Relaxed structures from a DFT study of AlEt3 adsorbed on bare RuAl(110)

They can include metastable forms and reference structures, such as a clean host or a free molecule. Learned potentials proposed many of the starting structures, and made any amorphous part.

A slab (33 Al, 6 C, 15 H and 32 Ru atoms), relaxed in r2SCAN+rVV10 with the first 32 atoms held:
86
Lattice="11.9071 0 0 -5.9535 8.4196 0 0 0 27" pbc="T T F"
Al 1.488 0 5
Al 4.465 0 5
Al 7.442 0 5
Al 10.419 0 5
Ru 0 2.105 5
Ru 2.977 2.105 5
Ru 5.954 2.105 5
Ru 8.93 2.105 5
Al -1.488 4.21 5
Al 1.488 4.21 5
Al 4.465 4.21 5
Al 7.442 4.21 5
Ru -2.977 6.315 5
Ru 0 6.315 5
Ru 2.977 6.315 5
Ru 5.954 6.315 5
Ru 0 0 7.105
Ru 2.977 0 7.105
Ru 5.954 0 7.105
Ru 8.93 0 7.105
Al -1.488 2.105 7.105
Al 1.488 2.105 7.105
Al 4.465 2.105 7.105
Al 7.442 2.105 7.105
Ru -2.977 4.21 7.105
Ru 0 4.21 7.105
Ru 2.977 4.21 7.105
Ru 5.954 4.21 7.105
Al -4.465 6.315 7.105
Al -1.488 6.315 7.105
Al 1.488 6.315 7.105
Al 4.465 6.315 7.105
Al 7.432 0.001 9.175
Ru -0.008 2.122 9.18
Ru 2.989 2.106 9.187
Ru 5.953 2.121 9.192
Ru 8.927 2.099 9.187
Al -1.498 4.207 9.222
Al 4.434 4.209 9.205
Al 7.466 4.209 9.204
Ru -2.981 6.317 9.182
Ru 0.006 6.295 9.187
Ru 2.974 6.314 9.195
Ru 5.956 6.3 9.196
Al -4.481 8.416 9.189
Al -1.476 8.418 9.186
Al 4.481 8.414 9.201
Al 1.508 4.202 9.265
Al 1.478 2.111 11.174
Al 10.43 2.078 11.24
Ru 5.938 4.217 11.244
Al 1.491 6.268 11.248
Al -1.491 6.355 11.23
Ru 5.989 0.007 11.28
Ru 8.889 0.012 11.263
Al 4.473 2.085 11.289
Al 7.441 2.146 11.289
Ru -2.954 4.211 11.345
Al 4.457 6.349 11.26
Al 7.454 6.292 11.292
Ru -5.929 8.395 11.337
Ru -2.974 8.414 11.254
Ru -0.06 4.216 11.458
Ru 3.022 4.181 11.49
H 0.548 0.325 13.261
H 3.821 4.734 13.26
Al 1.314 3.553 13.436
H -2.705 4.44 13.406
H -0.592 5.817 13.648
C -0.538 4.725 13.665
C 2.958 4.582 13.981
H 2.105 6.605 14.008
H 11.055 1.066 14.123
C -1.882 4.155 14.111
C 0.195 0.78 14.233
H -1.877 3.069 14.186
C 1.109 1.94 14.604
H 0.125 4.613 14.565
C 2.696 5.937 14.647
H 2.131 1.56 14.735
H 3.432 3.883 14.681
H 3.622 6.471 14.885
H -5.716 8.361 14.935
H -2.215 4.566 15.071
H 0.813 2.309 15.597
H 2.139 5.815 15.581

A slab (33 Al, 6 C, 15 H and 32 Ru atoms), relaxed in r2SCAN+rVV10 with the first 32 atoms held:
86
Lattice="11.9071 0 0 -5.9535 8.4196 0 0 0 27" pbc="T T F"
Al 1.488 0 5
Al 4.465 0 5
Al 7.442 0 5
Al 10.419 0 5
Ru 0 2.105 5
Ru 2.977 2.105 5
Ru 5.954 2.105 5
Ru 8.93 2.105 5
Al -1.488 4.21 5
Al 1.488 4.21 5
Al 4.465 4.21 5
Al 7.442 4.21 5
Ru -2.977 6.315 5
Ru 0 6.315 5
Ru 2.977 6.315 5
Ru 5.954 6.315 5
Ru 0 0 7.105
Ru 2.977 0 7.105
Ru 5.954 0 7.105
Ru 8.93 0 7.105
Al -1.488 2.105 7.105
Al 1.488 2.105 7.105
Al 4.465 2.105 7.105
Al 7.442 2.105 7.105
Ru -2.977 4.21 7.105
Ru 0 4.21 7.105
Ru 2.977 4.21 7.105
Ru 5.954 4.21 7.105
Al -4.465 6.315 7.105
Al -1.488 6.315 7.105
Al 1.488 6.315 7.105
Al 4.465 6.315 7.105
Al 1.475 0.002 9.218
Al 4.486 0.001 9.21
Al 10.426 0.002 9.219
Ru 0.002 2.107 9.189
Ru 2.975 2.093 9.191
Ru 5.941 2.1 9.175
Ru 8.941 2.09 9.176
Al -1.503 4.217 9.201
Al 1.493 4.209 9.175
Al 4.457 4.213 9.183
Al 7.456 4.216 9.185
Ru -2.979 6.328 9.198
Ru 0.004 6.323 9.196
Ru 2.97 6.331 9.19
Ru 5.959 6.316 9.184
Al 7.434 0.005 9.261
Al 7.44 2.103 11.145
Al 4.467 6.277 11.235
Ru 11.877 0.002 11.336
Al -1.504 2.134 11.251
Al 1.491 2.063 11.292
Al 4.475 2.126 11.271
Ru 0.034 4.197 11.265
Ru 2.948 4.198 11.274
Ru 5.956 4.222 11.254
Ru 8.896 4.23 11.333
Al -4.473 6.35 11.297
Al -1.483 6.281 11.266
Al 1.484 6.349 11.254
Ru -2.942 8.417 11.278
Ru 5.929 0.014 11.513
Ru 3.034 8.416 11.458
Al 7.532 0.64 13.341
H 8.28 3.765 13.337
H 5.573 8.216 13.487
H 3.496 6.79 13.641
H 3.55 0.053 13.716
H -0.447 6.937 13.743
C 3.42 7.879 13.685
C -0.287 8.015 13.784
C 10.693 0.047 14.183
C 4.425 0.292 14.343
H 10.666 1.133 14.267
H 4.52 1.379 14.343
H 9.596 3.048 14.305
C 8.541 3.323 14.336
H 0.463 8.042 14.622
H 2.725 7.965 14.561
C 7.625 2.14 14.652
H 6.599 2.509 14.777
H 8.432 4.153 15.04
H 5.045 8.051 15.151
H -1.763 8.387 15.364
H 7.91 1.737 15.634

A slab (33 Al, 6 C, 15 H and 32 Ru atoms), relaxed in r2SCAN+rVV10 with the first 32 atoms held:
86
Lattice="11.9071 0 0 -5.9535 8.4196 0 0 0 27" pbc="T T F"
Al 1.488 0 5
Al 4.465 0 5
Al 7.442 0 5
Al 10.419 0 5
Ru 0 2.105 5
Ru 2.977 2.105 5
Ru 5.954 2.105 5
Ru 8.93 2.105 5
Al -1.488 4.21 5
Al 1.488 4.21 5
Al 4.465 4.21 5
Al 7.442 4.21 5
Ru -2.977 6.315 5
Ru 0 6.315 5
Ru 2.977 6.315 5
Ru 5.954 6.315 5
Ru 0 0 7.105
Ru 2.977 0 7.105
Ru 5.954 0 7.105
Ru 8.93 0 7.105
Al -1.488 2.105 7.105
Al 1.488 2.105 7.105
Al 4.465 2.105 7.105
Al 7.442 2.105 7.105
Ru -2.977 4.21 7.105
Ru 0 4.21 7.105
Ru 2.977 4.21 7.105
Ru 5.954 4.21 7.105
Al -4.465 6.315 7.105
Al -1.488 6.315 7.105
Al 1.488 6.315 7.105
Al 4.465 6.315 7.105
Al 4.471 0.004 9.195
Al 7.444 0.006 9.179
Al 10.411 0.005 9.197
Ru 0.004 2.115 9.194
Ru 2.972 2.116 9.193
Ru 5.958 2.113 9.188
Ru 8.927 2.115 9.19
Al -1.478 4.212 9.213
Al 4.461 4.211 9.215
Al 7.44 4.214 9.221
Ru -2.977 6.311 9.191
Ru -0.011 6.305 9.175
Ru 2.989 6.303 9.174
Ru 5.953 6.312 9.191
Al -4.465 8.419 9.174
Al 1.487 4.212 9.258
Al 1.49 6.294 11.139
Ru 5.987 0.017 11.286
Ru 8.897 0.019 11.296
Al 1.484 2.14 11.253
Al 4.469 2.062 11.25
Al 10.42 2.066 11.255
Al 7.441 2.157 11.287
Ru -2.938 4.213 11.3
Ru 5.916 4.216 11.314
Al -1.472 6.35 11.269
Al 4.444 6.348 11.264
Al 7.445 6.271 11.291
Ru -5.92 8.405 11.272
Ru -3.013 8.409 11.269
Ru -0.04 4.217 11.487
Ru 3.024 4.208 11.479
Al 1.505 4.813 13.343
H 5.504 4.143 13.564
H -2.476 4.213 13.626
H 0.636 7.933 13.626
H 2.418 7.916 13.588
H -0.533 2.639 13.678
H 3.519 2.611 13.666
C -0.364 3.717 13.729
C 3.379 3.694 13.708
C 4.648 4.362 14.236
C 1.537 7.703 14.228
C -1.608 4.413 14.281
H 4.56 5.448 14.286
H -1.494 5.497 14.326
H 0.379 3.725 14.572
H 2.653 3.731 14.565
C 1.532 6.257 14.719
H 7.518 0.022 15.036
H 4.937 3.989 15.226
H -1.881 4.051 15.28
H 0.667 6.117 15.38
H 2.413 6.102 15.355

A slab (33 Al, 6 C, 15 H and 32 Ru atoms), relaxed in r2SCAN+rVV10 with the first 32 atoms held:
86
Lattice="11.9071 0 0 -5.9535 8.4196 0 0 0 27" pbc="T T F"
Al 1.488 0 5
Al 4.465 0 5
Al 7.442 0 5
Al 10.419 0 5
Ru 0 2.105 5
Ru 2.977 2.105 5
Ru 5.954 2.105 5
Ru 8.93 2.105 5
Al -1.488 4.21 5
Al 1.488 4.21 5
Al 4.465 4.21 5
Al 7.442 4.21 5
Ru -2.977 6.315 5
Ru 0 6.315 5
Ru 2.977 6.315 5
Ru 5.954 6.315 5
Ru 0 0 7.105
Ru 2.977 0 7.105
Ru 5.954 0 7.105
Ru 8.93 0 7.105
Al -1.488 2.105 7.105
Al 1.488 2.105 7.105
Al 4.465 2.105 7.105
Al 7.442 2.105 7.105
Ru -2.977 4.21 7.105
Ru 0 4.21 7.105
Ru 2.977 4.21 7.105
Ru 5.954 4.21 7.105
Al -4.465 6.315 7.105
Al -1.488 6.315 7.105
Al 1.488 6.315 7.105
Al 4.465 6.315 7.105
Al 1.496 0.001 9.19
Al 4.456 0 9.173
Al 7.461 0.005 9.206
Al 10.405 0.004 9.187
Ru -0.003 2.104 9.18
Ru 2.981 2.123 9.185
Ru 5.952 2.104 9.197
Ru 8.93 2.12 9.194
Al -1.464 4.211 9.205
Al 1.479 4.214 9.221
Al 7.411 4.211 9.207
Ru -2.978 6.3 9.192
Ru -0.002 6.322 9.189
Ru 2.968 6.298 9.18
Ru 5.966 6.312 9.185
Al 4.485 4.215 9.262
Al 1.49 2.06 11.231
Al 4.458 2.155 11.246
Ru 8.909 4.208 11.248
Al 4.455 6.294 11.165
Al 1.498 6.355 11.248
Ru 8.967 0.022 11.336
Ru 11.899 0.008 11.262
Al -1.477 2.142 11.276
Al 7.44 2.066 11.265
Ru 0.03 4.208 11.345
Al -4.465 6.338 11.288
Al -1.482 6.269 11.29
Ru -2.938 8.405 11.279
Ru -0.048 8.415 11.262
Ru 2.915 4.207 11.455
Ru 5.998 4.236 11.496
H 6.775 3.667 13.252
H 2.978 7.88 13.328
H 0.242 3.973 13.38
Al 4.28 4.862 13.444
H 2.34 2.592 13.636
C 2.41 3.683 13.647
H 4.724 8.213 13.696
H 5.032 1.811 14.007
C 5.917 3.82 13.984
C 1.071 4.276 14.073
H 1.082 5.364 14.119
C 3.785 7.84 14.12
H 3.07 3.788 14.55
C 5.656 2.458 14.635
H 6.41 4.503 14.685
C 3.931 6.422 14.659
H 6.58 1.903 14.829
H 9.408 0.151 14.865
H 0.731 3.894 15.044
H 3.031 6.171 15.235
H 4.751 6.424 15.389
H 5.134 2.575 15.589

A slab (33 Al, 6 C, 15 H and 32 Ru atoms), relaxed in rev-vdW-DF2 with the first 32 atoms held:
86
Lattice="11.9714 0 0 -5.9857 8.465 0 0 0 27.1458" pbc="T T F"
Al 1.496 0 5.027
Al 4.489 0 5.027
Al 7.482 0 5.027
Al 10.475 0 5.027
Ru 0 2.116 5.027
Ru 2.993 2.116 5.027
Ru 5.986 2.116 5.027
Ru 8.978 2.116 5.027
Al -1.496 4.233 5.027
Al 1.496 4.233 5.027
Al 4.489 4.233 5.027
Al 7.482 4.233 5.027
Ru -2.993 6.349 5.027
Ru 0 6.349 5.027
Ru 2.993 6.349 5.027
Ru 5.986 6.349 5.027
Ru 0 0 7.143
Ru 2.993 0 7.143
Ru 5.986 0 7.143
Ru 8.978 0 7.143
Al -1.496 2.116 7.143
Al 1.496 2.116 7.143
Al 4.489 2.116 7.143
Al 7.482 2.116 7.143
Ru -2.993 4.233 7.143
Ru 0 4.233 7.143
Ru 2.993 4.233 7.143
Ru 5.986 4.233 7.143
Al -4.489 6.349 7.143
Al -1.496 6.349 7.143
Al 1.496 6.349 7.143
Al 4.489 6.349 7.143
Al 4.502 0 9.229
Al 7.473 0.003 9.216
Ru -0.008 2.134 9.229
Ru 3.006 2.121 9.234
Ru 5.985 2.135 9.241
Ru 8.975 2.115 9.236
Al 4.456 4.234 9.25
Al 7.504 4.233 9.245
Ru -2.996 6.35 9.231
Ru 0.007 6.329 9.235
Ru 2.988 6.348 9.243
Ru 5.988 6.336 9.244
Al -4.503 8.463 9.228
Al 4.503 8.462 9.242
Al -1.497 4.23 9.266
Al 1.512 4.225 9.318
Al 1.488 2.111 11.242
Ru 6.024 0.008 11.321
Ru 8.933 0.011 11.306
Al 10.485 2.083 11.322
Ru 5.967 4.238 11.291
Al 1.496 6.302 11.327
Al -1.492 6.388 11.311
Al 4.477 6.384 11.335
Ru -2.991 8.453 11.298
Al 4.494 2.089 11.372
Al 7.48 2.158 11.373
Ru -2.971 4.234 11.375
Al 7.493 6.323 11.377
Ru -5.962 8.436 11.369
Ru -0.059 4.232 11.52
Ru 3.04 4.203 11.533
H 0.434 0.385 13.343
H 3.86 4.755 13.322
Al 1.337 3.573 13.502
H -2.704 4.443 13.463
C -0.535 4.758 13.736
H -0.593 5.858 13.705
C 2.99 4.607 14.047
H 2.177 6.657 14.067
C -1.88 4.184 14.188
H 11.107 1.128 14.347
H -1.868 3.091 14.284
C 0.191 0.821 14.364
H 0.136 4.655 14.64
C 1.153 1.959 14.686
H 3.459 3.894 14.749
C 2.735 5.962 14.722
H 2.183 1.558 14.757
H 3.672 6.477 14.997
H -5.706 8.423 15.046
H -2.221 4.614 15.148
H 2.141 5.843 15.643
H 0.92 2.344 15.699

A slab (33 Al, 6 C, 15 H and 32 Ru atoms), relaxed in vdW-DF2 with the first 32 atoms held:
86
Lattice="12.2309 0 0 -6.1155 8.6486 0 0 0 27.7344" pbc="T T F"
Al 1.528 0 5.136
Al 4.586 0 5.136
Al 7.644 0 5.136
Al 10.702 0 5.136
Ru 0 2.162 5.136
Ru 3.058 2.162 5.136
Ru 6.116 2.162 5.136
Ru 9.173 2.162 5.136
Al -1.529 4.324 5.136
Al 1.529 4.324 5.136
Al 4.586 4.324 5.136
Al 7.644 4.324 5.136
Ru -3.058 6.487 5.136
Ru 0 6.487 5.136
Ru 3.058 6.487 5.136
Ru 6.116 6.487 5.136
Ru 0 0 7.298
Ru 3.058 0 7.298
Ru 6.116 0 7.298
Ru 9.173 0 7.298
Al -1.528 2.162 7.298
Al 1.529 2.162 7.298
Al 4.586 2.162 7.298
Al 7.644 2.162 7.298
Ru -3.058 4.324 7.298
Ru 0 4.324 7.298
Ru 3.058 4.324 7.298
Ru 6.116 4.324 7.298
Al -4.586 6.487 7.298
Al -1.528 6.487 7.298
Al 1.529 6.487 7.298
Al 4.586 6.487 7.298
Al 1.521 0 9.427
Al 7.643 0.001 9.418
Al 10.708 0 9.438
Ru -0.006 2.181 9.434
Ru 3.066 2.174 9.434
Ru 6.115 2.169 9.432
Ru 9.17 2.169 9.432
Al 7.646 4.325 9.436
Ru -3.061 6.479 9.428
Ru 0.005 6.465 9.438
Ru 3.054 6.478 9.437
Ru 6.117 6.483 9.432
Al -1.525 8.647 9.427
Al -1.509 4.322 9.463
Al 1.532 4.319 9.522
Al 4.568 4.324 9.453
Al 1.513 2.163 11.502
Ru 6.146 0.007 11.563
Ru 9.143 0.007 11.563
Al 4.599 2.136 11.606
Al 10.708 2.144 11.565
Al 7.642 2.192 11.611
Ru -3.048 4.331 11.574
Ru 6.107 4.329 11.562
Al 1.528 6.448 11.563
Al -1.528 6.522 11.557
Al 4.578 6.508 11.57
Al 7.648 6.471 11.614
Ru -3.06 8.639 11.551
Ru 6.126 8.621 11.598
Ru 3.093 4.289 11.721
Ru -0.041 4.319 11.854
H 0.282 0.454 13.817
H 3.869 4.86 13.838
Al 1.412 3.642 13.9
H -2.615 4.428 14.03
H -0.558 5.884 14.112
C -0.462 4.805 14.226
C 3.039 4.69 14.553
H 2.262 6.759 14.577
C -1.794 4.201 14.726
H -1.75 3.116 14.825
C 0.248 0.862 14.852
H -0.776 1.204 15.017
H 2.297 1.543 14.997
C 1.289 1.981 15.048
H 0.231 4.759 15.097
H 3.49 3.984 15.264
C 2.748 6.045 15.251
H 0.421 0.002 15.509
H 3.666 6.522 15.612
H -2.079 4.617 15.701
H 1.198 2.362 16.078
H 2.086 5.915 16.114

A slab (32 Al and 32 Ru atoms), relaxed in vdW-DF2 with the first 32 atoms held:
64
Lattice="12.2309 0 0 -6.1155 8.6486 0 0 0 27.7344" pbc="T T F"
Al 1.528 0 5.136
Al 4.586 0 5.136
Al 7.644 0 5.136
Al 10.702 0 5.136
Ru 0 2.162 5.136
Ru 3.058 2.162 5.136
Ru 6.116 2.162 5.136
Ru 9.173 2.162 5.136
Al -1.529 4.324 5.136
Al 1.529 4.324 5.136
Al 4.586 4.324 5.136
Al 7.644 4.324 5.136
Ru -3.058 6.487 5.136
Ru 0 6.487 5.136
Ru 3.058 6.487 5.136
Ru 6.116 6.487 5.136
Ru 0 0 7.298
Ru 3.058 0 7.298
Ru 6.116 0 7.298
Ru 9.173 0 7.298
Al -1.528 2.162 7.298
Al 1.529 2.162 7.298
Al 4.586 2.162 7.298
Al 7.644 2.162 7.298
Ru -3.058 4.324 7.298
Ru 0 4.324 7.298
Ru 3.058 4.324 7.298
Ru 6.116 4.324 7.298
Al -4.586 6.487 7.298
Al -1.528 6.487 7.298
Al 1.529 6.487 7.298
Al 4.586 6.487 7.298
Al 1.529 0 9.431
Al 4.587 0 9.431
Al 7.645 0 9.431
Al 10.702 0.001 9.431
Ru 0 2.163 9.438
Ru 3.058 2.163 9.438
Ru 6.116 2.162 9.438
Ru 9.173 2.163 9.438
Al -1.529 4.325 9.431
Al 1.529 4.325 9.431
Al 4.587 4.325 9.431
Al 7.644 4.325 9.431
Ru -3.058 6.487 9.438
Ru 0 6.487 9.439
Ru 3.058 6.487 9.438
Ru 6.116 6.487 9.438
Ru -0.001 0 11.58
Ru 3.058 0 11.58
Ru 9.174 0 11.58
Al -1.529 2.163 11.611
Al 1.529 2.161 11.612
Al 4.588 2.161 11.611
Al 7.644 2.161 11.611
Ru -3.058 4.324 11.58
Ru 0 4.324 11.579
Ru 3.059 4.323 11.579
Ru 6.116 4.324 11.58
Al -4.587 6.488 11.611
Al -1.529 6.486 11.612
Al 1.53 6.485 11.611
Al 4.587 6.486 11.611
Ru 0.001 8.647 11.58
